Relaxed surfaces of SnNi9 (Cmmm)

Miller indices refer to the conventional cell with roughly a = 3.6 Å, b = 17.6 Å, c = 3.6 Å. A slab's termination, or an adsorbate's site, needn't be the most stable one. Unless it was free, the lattice is the bulk crystal's, which may come from another functional.

A (010) slab (18 Ni and 2 Sn atoms, net moment 10.7 μB), relaxed in r2SCAN with the first 8 atoms held:
20
Lattice="3.5807 0 0 0 3.5833 0 0 0 30.0763" pbc="T T F"
Ni 0 0 12.16
Ni 1.79 1.792 12.167
Ni 1.79 0 14.081
Sn 0 1.792 14.081
Ni 0 0 16.003
Ni 1.79 1.792 15.995
Ni 1.79 0 17.666
Ni 0 1.792 17.688
Ni 1.79 0 7.197
Ni 0 1.792 7.201
Ni 0 0 8.798
Ni 1.79 1.792 8.798
Ni 1.79 0 10.502
Ni 0 1.792 10.48
Ni 0 0 19.335
Ni 1.79 1.792 19.352
Ni 1.79 0 21.012
Ni 0 1.792 21.007
Ni 1.79 1.792 22.735
Sn 0 0 23.076

A (151) slab (45 Ni and 5 Sn atoms, net moment 28.5 μB), relaxed in r2SCAN:
50
Lattice="5.0657 0 0 1.271 10.8862 0 0 0 22.6961" pbc="T T F"
Sn 2.541 4.391 6.86
Ni 1.271 2.072 7.211
Ni 3.798 2.068 7.212
Ni 5.074 4.487 7.253
Ni 1.272 10.851 7.274
Ni 3.807 10.853 7.29
Ni 1.256 6.664 7.363
Ni 3.824 6.669 7.368
Ni 2.536 8.753 7.352
Ni 5.076 8.759 7.35
Ni 1.269 0.661 9.237
Ni 3.802 0.655 9.236
Ni 2.535 2.987 9.21
Sn 5.067 2.956 9.268
Ni 1.303 5.206 9.324
Ni 3.771 5.202 9.322
Ni 2.539 7.327 9.341
Ni 5.072 7.305 9.342
Ni 1.274 9.439 9.32
Ni 3.804 9.416 9.299
Sn 2.535 1.473 11.348
Ni 5.068 1.473 11.348
Ni 2.536 5.863 11.34
Ni 1.271 7.96 11.342
Ni 2.546 10.058 11.302
Ni 5.065 10.061 11.301
Ni 1.275 3.771 11.395
Ni 3.794 3.775 11.394
Ni 5.069 5.873 11.354
Ni 3.804 7.969 11.356
Ni 2.536 4.417 13.397
Ni 5.066 4.394 13.377
Ni 1.269 6.527 13.354
Ni 3.801 6.506 13.355
Ni 2.569 8.631 13.374
Ni 5.038 8.627 13.372
Sn 1.273 10.877 13.428
Ni 1.268 2.292 13.46
Ni 3.801 2.286 13.459
Ni 3.806 10.846 13.486
Ni 1.264 5.074 15.346
Ni 3.804 5.08 15.345
Ni 2.516 7.164 15.328
Ni 5.085 7.169 15.333
Ni 2.533 2.98 15.406
Ni 5.069 2.982 15.422
Ni 1.267 9.346 15.443
Ni 1.271 0.879 15.485
Ni 3.798 0.875 15.486
Sn 3.799 9.442 15.836

A (131) slab (45 Ni and 5 Sn atoms, net moment 28.4 μB), relaxed in r2SCAN:
50
Lattice="5.0657 0 0 -1.2637 9.6357 0 0 0 25.4194" pbc="T T F"
Ni 0.003 5.222 7.365
Ni 2.525 5.212 7.352
Sn 2.528 0.909 7.693
Ni 1.241 3.21 7.73
Ni 3.818 3.208 7.728
Ni -0.005 1.059 8.061
Ni 0.004 8.36 8.48
Ni 2.524 8.364 8.486
Ni 1.267 6.371 9.036
Ni 3.795 6.374 9.011
Ni -0.006 4.277 9.534
Ni 2.535 4.297 9.52
Ni 1.292 2.214 9.966
Ni 3.768 2.205 9.96
Ni 2.53 0.012 10.275
Sn 3.8 9.623 10.347
Ni 0.003 7.391 10.824
Ni 2.532 7.387 10.831
Ni 1.266 5.328 11.325
Ni 3.8 5.351 11.333
Ni -0.001 3.3 11.8
Ni 2.532 3.285 11.79
Ni 1.266 1.241 12.266
Ni 3.796 1.243 12.266
Sn 1.267 8.637 12.71
Ni 3.8 8.637 12.71
Ni 0.002 6.395 13.153
Ni 2.533 6.398 13.154
Ni 3.8 4.338 13.62
Ni 1.266 4.353 13.63
Ni -0.001 2.287 14.086
Ni 2.533 2.311 14.095
Ni 3.796 0.247 14.595
Ni 1.266 0.252 14.589
Ni 1.268 7.626 15.144
Sn 3.8 7.651 15.072
Ni 0.031 5.433 15.46
Ni 2.506 5.424 15.453
Ni 1.263 3.341 15.899
Ni 3.805 3.361 15.886
Ni 0.003 1.264 16.409
Ni 2.532 1.268 16.383
Ni 0.011 8.91 16.934
Ni 2.531 8.915 16.939
Ni 3.804 6.579 17.359
Ni -0.02 4.43 17.691
Ni 2.557 4.428 17.69
Sn 1.271 6.729 17.727
Ni 1.274 2.427 18.067
Ni 3.795 2.417 18.054

A (110) slab (54 Ni and 6 Sn atoms, net moment 33.4 μB), relaxed in r2SCAN:
60
Lattice="7.1614 0 0 0 9.0345 0 0 0 24.8164" pbc="T T F"
Ni 5.371 1.129 7.142
Ni 0.111 2.384 7.669
Ni 3.469 2.384 7.669
Ni 5.371 3.816 8.016
Ni 1.79 3.964 8.135
Ni 3.629 5.452 8.362
Ni 7.113 5.452 8.362
Sn 0.06 8.929 8.471
Sn 3.521 8.929 8.471
Ni 1.79 7.021 8.623
Ni 5.371 7.103 8.611
Ni 1.79 1.828 9.28
Ni 5.371 1.831 9.339
Ni 0.008 3.524 9.73
Ni 3.573 3.524 9.73
Ni 5.371 5.172 10.036
Ni 1.79 5.185 10.12
Ni 3.586 6.848 10.288
Ni 7.156 6.848 10.288
Ni 1.79 8.687 10.512
Ni 5.371 8.685 10.519
Ni 3.585 1.433 10.952
Ni 7.157 1.433 10.952
Ni 1.79 3.112 11.392
Ni 5.371 3.135 11.394
Ni 3.589 4.833 11.767
Ni 7.153 4.833 11.767
Ni 1.79 6.512 12.088
Ni 5.371 6.509 12.078
Sn 0 8.324 12.408
Sn 3.581 8.324 12.408
Ni 1.79 1.104 12.738
Ni 5.371 1.101 12.728
Ni 0.009 2.781 13.049
Ni 3.572 2.781 13.049
Ni 1.79 4.478 13.422
Ni 5.371 4.501 13.424
Ni 0.004 6.18 13.865
Ni 3.577 6.18 13.865
Ni 1.79 7.963 14.298
Ni 5.371 7.961 14.305
Ni 0.005 0.765 14.529
Ni 3.576 0.765 14.529
Ni 5.371 2.428 14.696
Ni 1.79 2.441 14.78
Ni 3.589 4.089 15.086
Ni 7.153 4.089 15.086
Ni 1.79 5.782 15.477
Ni 5.371 5.785 15.537
Ni 1.79 0.51 16.206
Ni 5.371 0.592 16.194
Sn 3.64 7.718 16.345
Sn 7.102 7.718 16.345
Ni 0.049 2.161 16.454
Ni 3.532 2.161 16.454
Ni 5.371 3.65 16.681
Ni 1.79 3.798 16.8
Ni 3.692 5.23 17.148
Ni 7.05 5.23 17.148
Ni 1.79 6.484 17.674

A (010) slab (72 Ni and 8 Sn atoms, net moment 43.6 μB), relaxed in r2SCAN:
80
Lattice="5.0657 0 0 0.0073 10.1314 0 0 0 31.9901" pbc="T T F"
Sn 2.529 2.685 7.112
Sn 0.013 9.976 7.11
Ni 2.539 0.032 7.448
Ni 5.061 2.5 7.45
Ni 1.253 3.849 9.049
Ni 1.289 8.813 9.047
Ni 1.267 1.266 9.097
Ni 3.8 1.266 9.09
Ni 3.81 3.852 9.054
Ni 1.271 6.331 9.119
Ni 3.804 6.331 9.119
Ni 3.798 8.811 9.053
Ni 5.067 2.548 10.717
Ni 2.535 2.568 10.728
Ni 0.005 5.086 10.734
Ni 2.533 5.064 10.72
Ni 0.009 7.599 10.719
Ni 2.537 7.578 10.733
Ni 0.007 10.094 10.727
Ni 2.541 10.114 10.716
Ni 1.268 1.264 12.368
Ni 3.801 1.264 12.39
Ni 1.267 3.806 12.414
Ni 3.803 3.807 12.391
Ni 1.271 6.334 12.413
Ni 3.803 6.334 12.433
Ni 1.275 8.858 12.415
Ni 3.805 8.857 12.391
Ni 0.001 0.004 14.073
Ni 2.535 0.003 14.073
Ni 0.002 2.527 14.07
Ni 2.535 2.525 14.07
Ni 2.535 5.064 14.088
Ni 5.069 5.063 14.081
Ni 2.539 7.605 14.085
Ni 5.071 7.602 14.092
Sn 1.268 1.263 15.989
Ni 3.801 1.265 15.988
Ni 1.269 3.797 15.989
Sn 3.802 3.797 15.989
Sn 1.271 6.334 16.001
Ni 3.803 6.334 16.001
Ni 1.272 8.866 16.003
Sn 3.805 8.868 16.001
Ni 0.002 2.53 17.898
Ni 2.534 2.527 17.905
Ni 0.004 5.069 17.909
Ni 2.538 5.067 17.902
Ni 2.538 7.606 17.92
Ni 5.071 7.604 17.92
Ni 0.007 10.128 17.917
Ni 2.538 10.129 17.917
Ni 1.268 1.275 19.599
Ni 3.798 1.274 19.575
Ni 1.27 3.798 19.557
Ni 3.802 3.798 19.577
Ni 1.27 6.325 19.599
Ni 3.806 6.325 19.576
Ni 1.272 8.867 19.6
Ni 3.805 8.867 19.622
Ni 0 0.038 21.264
Ni 2.532 0.017 21.274
Ni 5.064 2.532 21.271
Ni 2.536 2.553 21.257
Ni 5.068 5.045 21.256
Ni 2.54 5.067 21.27
Ni 0.006 7.583 21.273
Ni 2.538 7.564 21.262
Ni 1.275 1.321 22.937
Ni 3.784 1.318 22.943
Ni 1.269 3.8 22.871
Ni 3.802 3.8 22.871
Ni 1.263 6.28 22.936
Ni 3.819 6.282 22.942
Ni 1.273 8.866 22.9
Ni 3.806 8.866 22.893
Ni 0.012 7.632 24.541
Ni 2.534 10.1 24.542
Sn 5.06 0.155 24.88
Sn 2.544 7.446 24.878
